Relaxed structures: Fm-3m Mg2Si(111) on F-43m GaAs(111)B

3 cells of Mg2Si(111) on 4 of GaAs(111)B, with [11-2] along [10-1]; the film is strained by +3.2% and +3.2% in the plane and −1.2% along its normal. The learned potential PET-MAD placed the film on the substrate, for up to three pairs of terminations. DFT then relaxed up to 6 Å on each side of the interface, with the rest of the substrate held and the rest of the film rigid, and the same atoms of each slab alone.

The interface (28 As, 28 Ga, 42 Mg and 21 Si atoms), relaxed in r2SCAN+rVV10:
119
Lattice="7.9899 0 0 -3.9949 6.9194 0 0 0 60.48" pbc="T T F"
Ga 3.992 2.481 7.385
Ga -2.154 5.673 7.386
Ga 2.153 5.671 7.381
As -0.003 0.291 7.469
As -1.746 3.308 7.468
As 1.741 3.31 7.466
As 0 6.915 7.529
Ga 1.993 3.455 9.948
Ga 0.002 0.004 9.951
Ga -1.991 3.454 9.95
Ga 0.003 6.918 10.025
As 1.993 1.155 10.815
As 6.001 1.155 10.816
As 0.002 4.604 10.815
As 3.996 4.611 10.805
Ga 1.998 1.153 13.252
Ga 5.992 1.153 13.252
Ga 0 4.613 13.252
Ga 3.995 4.613 13.252
As 0 2.307 14.067
As 3.995 2.307 14.067
As -1.998 5.766 14.067
As 1.998 5.766 14.067
Ga 0 2.307 16.514
Ga 3.995 2.307 16.514
Ga -1.998 5.766 16.514
Ga 1.998 5.766 16.514
As 0 0 17.329
As 3.995 0 17.329
As -1.997 3.46 17.329
As 1.997 3.46 17.329
Ga 0 0 19.775
Ga 3.995 0 19.775
Ga -1.997 3.46 19.775
Ga 1.997 3.46 19.775
As 1.998 1.153 20.591
As 5.992 1.153 20.591
As 0 4.613 20.591
As 3.995 4.613 20.591
Ga 1.998 1.153 23.037
Ga 5.992 1.153 23.037
Ga 0 4.613 23.037
Ga 3.995 4.613 23.037
As -1.998 5.766 23.841
As 2.013 5.764 23.848
As -0.006 2.321 23.852
As 3.986 2.295 23.85
Ga 4.03 2.236 26.296
Ga -0.086 2.313 26.298
Ga -2.005 5.765 26.282
Ga 2.032 5.843 26.293
As 1.996 3.466 27.037
As 0.044 0.052 27.176
As 5.917 3.48 27.182
As 0.01 6.852 27.175
Ga 2.008 3.489 29.465
Mg 0.479 0.838 29.612
Mg 5.036 3.462 29.624
Mg 0.47 6.1 29.618
Si 3.208 1.378 30.788
Si -0.42 3.472 30.788
Si 3.194 5.543 30.78
Mg 5.99 1.167 31.629
Mg -1.992 5.776 31.627
Mg 1.989 3.457 32.087
Mg 3.314 1.182 33.554
Mg -0.642 3.463 33.554
Mg 3.307 5.74 33.551
Si 5.99 1.157 34.404
Si -2.002 5.771 34.401
Si 1.994 3.464 34.633
Mg 0.664 1.16 35.379
Mg 4.659 3.467 35.379
Mg 0.664 5.773 35.379
Mg 5.991 1.161 37.206
Mg 1.996 3.467 37.206
Mg -1.999 5.774 37.206
Si 0.665 1.16 38.095
Si 4.66 3.466 38.095
Si 0.665 5.773 38.095
Mg 3.327 1.16 38.984
Mg -0.668 3.467 38.984
Mg 3.327 5.773 38.984
Mg 0.664 1.161 40.812
Mg 4.659 3.467 40.812
Mg 0.664 5.774 40.812
Si 3.328 1.16 41.7
Si -0.667 3.466 41.7
Si 3.328 5.773 41.7
Mg 5.99 1.16 42.589
Mg 1.995 3.467 42.589
Mg -2 5.773 42.589
Mg 3.328 1.161 44.417
Mg -0.667 3.467 44.417
Mg 3.328 5.774 44.417
Si 5.992 1.16 45.305
Si 1.997 3.466 45.305
Si -1.998 5.773 45.305
Mg 0.664 1.16 46.194
Mg 4.659 3.467 46.194
Mg 0.664 5.773 46.194
Mg 5.991 1.161 48.023
Mg 1.996 3.467 48.023
Mg -1.999 5.774 48.023
Si 0.665 1.161 48.892
Si 4.66 3.467 48.892
Si 0.665 5.774 48.892
Mg 3.327 1.16 49.805
Mg -0.668 3.467 49.805
Mg 3.327 5.773 49.805
Mg 0.662 1.159 51.582
Mg 4.657 3.465 51.582
Mg 0.662 5.772 51.582
Si 3.323 1.156 52.554
Si -0.672 3.462 52.554
Si 3.323 5.769 52.554
Mg 5.985 1.158 53.148
Mg 1.99 3.464 53.148
Mg -2.005 5.771 53.148

The strained slab of Fm-3m Mg2Si(111) alone (42 Mg and 21 Si atoms), relaxed in r2SCAN+rVV10:
63
Lattice="7.9899 0 0 -3.9949 6.9194 0 0 0 36" pbc="T T F"
Mg 0.664 1.158 6.546
Mg 4.659 3.462 6.547
Mg 0.662 5.774 6.546
Si 3.324 1.157 7.146
Si -0.669 3.464 7.146
Si 3.328 5.771 7.145
Mg 5.989 1.157 8.124
Mg 1.994 3.466 8.125
Mg -1.999 5.771 8.126
Mg 3.328 1.159 9.901
Mg -0.667 3.465 9.901
Mg 3.328 5.772 9.901
Si 5.991 1.16 10.817
Si 1.996 3.465 10.817
Si -1.999 5.772 10.817
Mg 0.663 1.159 11.684
Mg 4.658 3.465 11.684
Mg 0.663 5.772 11.684
Mg 5.991 1.159 13.512
Mg 1.996 3.466 13.512
Mg -1.999 5.772 13.512
Si 0.665 1.158 14.4
Si 4.66 3.465 14.4
Si 0.665 5.771 14.4
Mg 3.327 1.159 15.289
Mg -0.668 3.465 15.289
Mg 3.327 5.772 15.289
Mg 0.664 1.159 17.117
Mg 4.659 3.466 17.117
Mg 0.664 5.772 17.117
Si 3.328 1.158 18.005
Si -0.667 3.465 18.005
Si 3.328 5.771 18.005
Mg 5.99 1.159 18.895
Mg 1.995 3.465 18.895
Mg -2 5.772 18.895
Mg 3.327 1.159 20.722
Mg -0.667 3.466 20.722
Mg 3.327 5.772 20.722
Si 5.991 1.158 21.61
Si 1.996 3.465 21.61
Si -1.999 5.771 21.61
Mg 0.663 1.159 22.5
Mg 4.658 3.465 22.5
Mg 0.663 5.772 22.5
Mg 5.991 1.159 24.328
Mg 1.996 3.466 24.328
Mg -1.999 5.772 24.328
Si 0.664 1.159 25.197
Si 4.66 3.465 25.197
Si 0.665 5.772 25.197
Mg 3.327 1.159 26.111
Mg -0.668 3.465 26.111
Mg 3.327 5.772 26.111
Mg 0.662 1.157 27.887
Mg 4.657 3.463 27.887
Mg 0.662 5.77 27.887
Si 3.322 1.154 28.859
Si -0.673 3.461 28.859
Si 3.322 5.767 28.859
Mg 5.984 1.156 29.454
Mg 1.99 3.462 29.454
Mg -2.005 5.769 29.454

The interface (28 As, 28 Ga, 42 Mg and 21 Si atoms), relaxed in r2SCAN+rVV10:
119
Lattice="7.9899 0 0 -3.9949 6.9194 0 0 0 61.44" pbc="T T F"
As -2.003 5.761 6.724
Ga -2.003 3.704 8.283
Ga -3.782 6.794 8.291
Ga -0.223 6.79 8.293
As 5.984 1.148 8.812
Ga 1.994 3.463 9.166
As 1.994 1.129 9.431
As -0.03 4.619 9.431
As 4.017 4.624 9.434
Ga 5.992 1.155 11.529
Ga 1.997 1.166 11.852
Ga 0.011 4.606 11.852
Ga 3.985 4.607 11.856
As 0 2.307 12.587
As 3.995 2.307 12.587
As -1.998 5.766 12.587
As 1.998 5.766 12.587
Ga 0 2.307 15.033
Ga 3.995 2.307 15.033
Ga -1.998 5.766 15.033
Ga 1.998 5.766 15.033
As 0 0 15.849
As 3.995 0 15.849
As -1.997 3.46 15.849
As 1.997 3.46 15.849
Ga 0 0 18.295
Ga 3.995 0 18.295
Ga -1.997 3.46 18.295
Ga 1.997 3.46 18.295
As 1.998 1.153 19.11
As 5.992 1.153 19.11
As 0 4.613 19.11
As 3.995 4.613 19.11
Ga 1.998 1.153 21.557
Ga 5.992 1.153 21.557
Ga 0 4.613 21.557
Ga 3.995 4.613 21.557
As 0 2.307 22.372
As 3.995 2.307 22.372
As -1.998 5.766 22.372
As 1.998 5.766 22.372
Ga 0.015 2.305 24.83
Ga 3.994 2.314 24.8
Ga -2.016 5.766 24.832
Ga 1.997 5.796 24.831
As -0.001 0.011 25.636
As -1.983 3.454 25.649
As 2 3.489 25.646
As 3.974 0.003 25.653
Ga 4.001 0.665 27.994
Ga 2.574 3.135 27.98
Ga 5.422 3.141 27.989
Ga 0.005 0.007 28.063
As 1.905 1.114 29.142
As 6.094 1.109 29.148
As 3.995 4.728 29.137
Mg 5.318 0.078 31.549
Mg 1.39 2.298 31.539
Mg 5.272 4.603 31.543
Si -0.005 4.625 32.311
Si -0.003 0.009 32.47
Si 3.992 2.319 32.504
Mg 2.664 0.001 33.268
Mg -1.326 2.331 33.271
Mg 2.646 4.628 33.273
Mg 0.002 4.645 35.064
Mg -0.003 0.037 35.166
Mg 3.997 2.344 35.168
Si 2.66 0.027 36.044
Si 2.657 4.652 36.048
Si -1.326 2.343 36.051
Mg 5.328 0.04 36.919
Mg 1.333 2.347 36.919
Mg -2.662 4.653 36.919
Mg 2.666 0.041 38.747
Mg -1.329 2.347 38.747
Mg 2.666 4.654 38.747
Si 5.33 0.04 39.635
Si 1.335 2.346 39.635
Si -2.66 4.653 39.635
Mg 0.002 0.04 40.524
Mg 3.997 2.347 40.524
Mg 0.002 4.653 40.524
Mg 5.329 0.041 42.352
Mg 1.334 2.347 42.352
Mg -2.661 4.654 42.352
Si 0.003 0.04 43.24
Si 3.998 2.346 43.24
Si 0.003 4.653 43.24
Mg 2.665 0.04 44.129
Mg -1.33 2.347 44.129
Mg 2.665 4.653 44.129
Mg 0.002 0.041 45.957
Mg 3.997 2.347 45.957
Mg 0.002 4.654 45.957
Si 2.666 0.04 46.845
Si -1.329 2.346 46.845
Si 2.666 4.653 46.845
Mg 5.328 0.04 47.735
Mg 1.333 2.347 47.735
Mg -2.662 4.653 47.735
Mg 2.666 0.041 49.563
Mg -1.329 2.347 49.563
Mg 2.666 4.654 49.563
Si 5.329 0.041 50.432
Si 1.334 2.347 50.432
Si -2.661 4.654 50.432
Mg 0.002 0.04 51.346
Mg 3.997 2.347 51.346
Mg 0.002 4.653 51.346
Mg 5.327 0.039 53.122
Mg 1.332 2.345 53.122
Mg -2.663 4.652 53.122
Si -0.003 0.036 54.094
Si 3.992 2.342 54.094
Si -0.003 4.649 54.094
Mg 2.659 0.038 54.688
Mg -1.336 2.344 54.688
Mg 2.659 4.651 54.688
